Relaxed structures: R3m KBrO3(11-20) on P4/nmm Ba2OTe(001)

5 cells of KBrO3(11-20) on 5 of Ba2OTe(001), with [2-201] along [110]; the film is strained by −2.5% and −4.1% in the plane and +2.6% along its normal. The learned potential PET-MAD placed the film on the substrate, for up to three pairs of terminations. DFT then relaxed up to 6 Å on each side of the interface, with the rest of the substrate held and the rest of the film rigid, and the same atoms of each slab alone.

The interface (40 Ba, 35 Br, 35 K, 125 O and 20 Te atoms), relaxed in r2SCAN+rVV10:
255
Lattice="5.0417 5.0417 0 -15.1252 10.0835 0 0 0 53.76" pbc="T T F"
Ba 0.003 2.524 7.08
Ba -10.08 7.565 7.08
Ba -5.038 7.565 7.08
Ba 0.003 7.565 7.08
Ba -10.08 12.607 7.08
Te -7.561 5.045 7.402
Te -2.519 5.045 7.402
Te 2.523 5.045 7.402
Te -12.602 10.087 7.402
Te -7.561 10.087 7.402
O 0.005 2.526 9.46
O -10.079 7.567 9.46
O -5.037 7.567 9.46
O 0.005 7.567 9.46
O -10.079 12.609 9.46
Ba -2.528 2.521 10.362
Ba 2.514 2.521 10.362
Ba -5.048 5.042 10.366
Ba -0.006 5.042 10.366
Ba 5.036 5.042 10.366
Ba -7.57 7.563 10.362
Ba -2.528 7.563 10.362
Ba -10.089 10.083 10.366
Ba -5.048 10.083 10.366
Ba -7.57 12.605 10.362
O -7.563 5.042 11.242
O -2.521 5.042 11.242
O 2.521 5.042 11.242
O -12.604 10.084 11.242
O -7.563 10.084 11.242
Te 0 2.521 13.327
Te -10.084 7.563 13.327
Te -5.042 7.563 13.327
Te 0 7.563 13.327
Te -10.084 12.604 13.327
Ba -7.563 5.042 13.681
Ba -2.521 5.042 13.681
Ba 2.521 5.042 13.681
Ba -12.604 10.084 13.681
Ba -7.563 10.084 13.681
Ba 0 2.521 16.996
Ba -10.084 7.563 16.996
Ba -5.042 7.563 16.996
Ba 0 7.563 16.996
Ba -10.084 12.604 16.996
Te -7.563 5.042 17.35
Te -2.521 5.042 17.35
Te 2.521 5.042 17.35
Te -12.604 10.084 17.35
Te -7.563 10.084 17.35
O 0 2.521 19.434
O -10.084 7.563 19.434
O -5.042 7.563 19.434
O 0 7.563 19.434
O -10.084 12.604 19.434
Ba -0.019 5.032 20.303
Ba 4.966 5.013 20.322
Ba -5.004 5.063 20.338
Ba -7.561 7.579 20.273
Ba -10.148 10.066 20.333
Ba -12.64 12.559 20.34
Ba -7.594 12.574 20.299
Ba -2.53 2.509 20.395
Ba -2.51 7.606 20.357
Ba -5.039 10.097 20.358
O 2.44 5.006 21.25
O -7.525 5.101 21.234
O -2.51 5.083 21.248
O -12.711 10.023 21.215
O -7.603 10.061 21.181
Te -10.212 12.451 23.196
Te -0.103 2.421 23.34
Te -10.188 7.55 23.326
Te -4.984 7.709 23.361
Te 0.047 7.66 23.482
Ba -7.495 5.167 23.635
Ba -12.764 9.988 23.618
Ba -7.638 10.036 23.576
Ba 2.449 4.911 23.681
Ba -2.43 5.075 23.677
O 0.457 5.087 25.94
O 4.439 4.673 25.978
O -3.712 5.794 26.128
O -12.734 8.504 26.092
O -7.949 6.683 26.163
O -7.998 10.945 26.357
O -12.339 12.759 26.431
Br -10.729 13.185 26.558
Br -6.926 12.177 26.655
Br 0.153 3.721 26.852
O -1.508 3.699 26.996
O -5.738 4.546 27.248
Br -4.079 4.547 27.166
K -1.402 6.865 27.226
K -5.554 7.741 27.16
K 2.608 6.132 27.318
K -9.36 8.92 27.305
Br -3.214 10.523 27.275
O -4.864 10.429 27.387
K -13.498 10.545 27.429
O -10.514 13.449 28.211
O -6.926 12.43 28.305
O 0.662 4.222 28.369
O -3.618 5.179 28.635
O -7.794 6.205 28.699
O 0.842 7.372 28.914
O -3.137 8.296 28.886
O -7.256 9.355 28.918
O -11.138 10.468 28.909
O -0.254 1.501 28.963
O -13.266 9.568 30.114
K -9.009 11.87 30.107
Br -0.541 0.39 30.177
K 2.11 2.733 30.228
K -1.918 3.694 30.194
K -6.006 4.699 30.229
O 2.844 5.365 30.218
O -1.177 6.352 30.198
Br 0.482 6.378 30.206
O -5.22 7.41 30.183
Br -3.559 7.375 30.211
O -9.282 8.397 30.238
Br -7.614 8.388 30.222
Br -11.605 9.467 30.164
K -5.098 10.761 30.206
O -0.145 1.278 31.522
O 0.863 7.328 31.522
O -3.17 8.337 31.522
O -7.204 9.345 31.522
O -11.237 10.353 31.522
O 0.359 4.308 31.922
O -3.674 5.316 31.922
O -7.708 6.324 31.922
O -6.7 12.374 31.922
O -10.733 13.383 31.922
O -1.668 3.324 33.236
Br -0.015 3.337 33.235
O -5.702 4.332 33.236
Br -4.048 4.345 33.235
K 2.55 5.718 33.236
K -1.484 6.726 33.236
K -5.517 7.735 33.236
K -9.55 8.743 33.236
K -13.584 9.751 33.236
O -4.693 10.382 33.236
Br -3.04 10.395 33.235
O -8.727 11.391 33.236
Br -7.073 11.403 33.235
O -12.76 12.399 33.236
Br -11.107 12.412 33.235
O 0.359 4.303 34.552
O -3.674 5.311 34.552
O -7.708 6.32 34.552
O -6.699 12.37 34.552
O -10.733 13.378 34.552
O -0.145 1.282 34.952
O 0.863 7.333 34.952
O -3.17 8.341 34.952
O -7.204 9.349 34.952
O -11.237 10.358 34.952
K 2.045 2.693 36.266
K -1.988 3.701 36.266
K -6.021 4.71 36.266
O 2.869 5.34 36.265
Br 4.523 5.353 36.265
O -1.164 6.349 36.265
Br 0.489 6.362 36.265
O -5.197 7.357 36.265
Br -3.544 7.37 36.265
O -9.231 8.366 36.265
Br -7.578 8.378 36.265
O -13.264 9.374 36.265
Br -11.611 9.387 36.265
K -5.013 10.76 36.266
K -9.046 11.768 36.266
O -0.145 1.278 37.581
O 0.863 7.328 37.581
O -3.17 8.337 37.581
O -7.204 9.345 37.581
O -11.237 10.353 37.581
O 0.359 4.308 37.981
O -3.674 5.316 37.981
O -7.708 6.324 37.981
O -6.7 12.374 37.981
O -10.733 13.383 37.981
O -1.668 3.324 39.294
Br -0.015 3.337 39.294
O -5.702 4.332 39.294
Br -4.048 4.345 39.294
K 2.55 5.718 39.295
K -1.484 6.726 39.295
K -5.517 7.735 39.295
K -9.55 8.743 39.295
K -13.584 9.751 39.295
O -4.693 10.382 39.294
Br -3.04 10.395 39.294
O -8.727 11.391 39.294
Br -7.073 11.403 39.294
O -12.76 12.399 39.294
Br -11.107 12.412 39.294
O 0.359 4.303 40.61
O -3.674 5.311 40.61
O -7.708 6.32 40.61
O -6.699 12.37 40.61
O -10.733 13.378 40.61
O -0.145 1.282 41.011
O 0.863 7.333 41.011
O -3.17 8.341 41.011
O -7.204 9.349 41.011
O -11.237 10.358 41.011
O 2.841 5.381 42.328
Br 4.506 5.38 42.327
O -1.192 6.389 42.328
Br 0.472 6.389 42.327
O -5.226 7.397 42.328
Br -3.561 7.397 42.327
O -9.259 8.406 42.328
Br -7.594 8.405 42.327
O -13.292 9.414 42.328
Br -11.628 9.414 42.327
K 2.068 2.694 42.372
K -1.965 3.703 42.372
K -5.999 4.711 42.372
K -4.99 10.761 42.372
K -9.024 11.77 42.372
O -0.169 1.32 43.625
O 0.839 7.37 43.625
O -3.194 8.379 43.625
O -7.228 9.387 43.625
O -11.261 10.395 43.625
O 0.382 4.23 44.04
O -3.652 5.239 44.04
O -7.685 6.247 44.04
O -6.677 12.297 44.04
O -10.71 13.306 44.04
K 2.544 5.87 45.211
K -1.49 6.879 45.211
K -5.523 7.887 45.211
K -9.557 8.896 45.211
K -13.59 9.904 45.211
O 2.365 2.422 45.466
O -1.668 3.431 45.466
O -5.701 4.439 45.466
O -4.693 10.489 45.466
O -8.727 11.497 45.466
Br -0.03 3.689 45.564
Br -4.063 4.698 45.564
Br -8.097 5.706 45.564
Br -7.088 11.756 45.564
Br -11.122 12.764 45.564
O 0.157 5.054 46.489
O -3.877 6.063 46.489
O -7.91 7.071 46.489
O -11.943 8.079 46.489
O -10.935 14.129 46.489

The strained slab of R3m KBrO3(11-20) alone (35 Br, 35 K and 105 O atoms), relaxed in r2SCAN+rVV10:
175
Lattice="5.0417 5.0417 0 -15.1252 10.0835 0 0 0 33.6" pbc="T T F"
O 0.125 5.04 6.601
O -3.909 6.048 6.601
O -7.942 7.057 6.601
O -11.976 8.065 6.601
O -10.967 14.115 6.601
Br -0.103 3.7 7.544
Br -4.136 4.709 7.544
Br -8.17 5.717 7.544
Br -7.161 11.767 7.544
Br -11.195 12.776 7.544
O 2.286 2.473 7.625
O -1.747 3.482 7.626
O -5.781 4.49 7.626
O -4.772 10.54 7.626
O -8.806 11.549 7.626
K 2.492 5.891 7.862
K -1.541 6.9 7.862
K -5.574 7.908 7.862
K -9.608 8.916 7.862
K -13.641 9.925 7.862
O 0.308 4.265 9.059
O -3.725 5.274 9.059
O -7.759 6.282 9.059
O -6.751 12.332 9.059
O -10.784 13.34 9.059
O -0.227 1.343 9.443
O 0.782 7.393 9.443
O -3.252 8.401 9.443
O -7.285 9.41 9.443
O -11.318 10.418 9.443
K 2.004 2.711 10.711
K -2.029 3.72 10.711
K -6.063 4.728 10.711
O 2.776 5.414 10.734
Br 4.439 5.404 10.74
O -1.257 6.423 10.734
Br 0.406 6.412 10.74
O -5.29 7.431 10.734
Br -3.627 7.421 10.74
O -9.324 8.439 10.734
Br -7.661 8.429 10.74
O -13.357 9.448 10.734
Br -11.694 9.437 10.74
K -5.055 10.778 10.711
K -9.088 11.786 10.711
O -0.211 1.303 12.057
O 0.797 7.353 12.057
O -3.236 8.361 12.057
O -7.27 9.37 12.057
O -11.303 10.378 12.057
O 0.293 4.332 12.457
O -3.741 5.341 12.457
O -7.774 6.349 12.457
O -6.766 12.399 12.457
O -10.799 13.407 12.457
O 2.299 2.34 13.77
O -1.734 3.348 13.77
Br -0.081 3.361 13.77
O -5.768 4.357 13.77
Br -4.114 4.37 13.77
K 2.484 5.743 13.771
K -1.55 6.751 13.771
K -5.583 7.759 13.771
K -9.617 8.768 13.771
K -13.65 9.776 13.771
O -4.759 10.407 13.77
Br -3.106 10.42 13.77
O -8.793 11.415 13.77
Br -7.139 11.428 13.77
Br -11.173 12.437 13.77
O 0.293 4.328 15.086
O -3.74 5.336 15.086
O -7.774 6.345 15.086
O -6.766 12.395 15.086
O -10.799 13.403 15.086
O -0.211 1.307 15.486
O 0.797 7.357 15.486
O -3.236 8.366 15.486
O -7.27 9.374 15.486
O -11.303 10.382 15.486
K 1.979 2.718 16.8
K -2.054 3.726 16.8
K -6.087 4.734 16.8
O 2.803 5.365 16.8
Br 4.457 5.378 16.799
O -1.23 6.373 16.8
Br 0.423 6.386 16.799
O -5.263 7.382 16.8
Br -3.61 7.395 16.799
O -9.297 8.39 16.8
Br -7.644 8.403 16.799
O -13.33 9.399 16.8
Br -11.677 9.411 16.799
K -5.079 10.784 16.8
K -9.112 11.793 16.8
O -0.211 1.303 18.116
O 0.797 7.353 18.116
O -3.236 8.361 18.116
O -7.27 9.37 18.116
O -11.303 10.378 18.116
O 0.293 4.332 18.516
O -3.741 5.341 18.516
O -7.774 6.349 18.516
O -6.766 12.399 18.516
O -10.799 13.407 18.516
O 2.299 2.34 19.829
O -1.734 3.348 19.829
Br -0.081 3.361 19.829
O -5.768 4.357 19.829
Br -4.114 4.37 19.829
K 2.484 5.743 19.829
K -1.55 6.751 19.829
K -5.583 7.759 19.829
K -9.617 8.768 19.829
K -13.65 9.776 19.829
O -4.759 10.407 19.829
Br -3.106 10.42 19.829
O -8.793 11.415 19.829
Br -7.139 11.428 19.829
Br -11.173 12.437 19.829
O 0.293 4.328 21.145
O -3.74 5.336 21.145
O -7.774 6.345 21.145
O -6.766 12.395 21.145
O -10.799 13.403 21.145
O -0.211 1.307 21.545
O 0.797 7.357 21.545
O -3.236 8.366 21.545
O -7.27 9.374 21.545
O -11.303 10.382 21.545
K 2.002 2.719 22.907
K -2.031 3.727 22.907
K -6.065 4.736 22.907
O 2.775 5.405 22.862
Br 4.44 5.405 22.861
O -1.258 6.414 22.862
Br 0.406 6.414 22.861
O -5.292 7.422 22.862
Br -3.627 7.422 22.861
O -9.325 8.431 22.862
Br -7.661 8.43 22.861
O -13.358 9.439 22.862
Br -11.694 9.439 22.861
K -5.057 10.786 22.907
K -9.09 11.794 22.907
O -0.235 1.345 24.159
O 0.773 7.395 24.159
O -3.26 8.403 24.159
O -7.294 9.412 24.159
O -11.327 10.42 24.159
O 0.316 4.255 24.574
O -3.718 5.263 24.574
O -7.751 6.272 24.574
O -6.743 12.322 24.574
O -10.776 13.33 24.574
K 2.477 5.895 25.746
K -1.556 6.904 25.746
K -5.589 7.912 25.746
K -9.623 8.92 25.746
K -13.656 9.928 25.746
O 2.299 2.447 26
O -1.734 3.455 26
O -5.768 4.464 26
O -4.759 10.514 26
O -8.793 11.522 26
Br -0.096 3.714 26.099
Br -4.129 4.722 26.099
Br -8.163 5.731 26.099
Br -7.154 11.781 26.099
Br -11.188 12.789 26.099
O 0.091 5.079 27.023
O -3.943 6.087 27.023
O -7.976 7.096 27.023
O -12.01 8.104 27.023
O -11.001 14.154 27.023
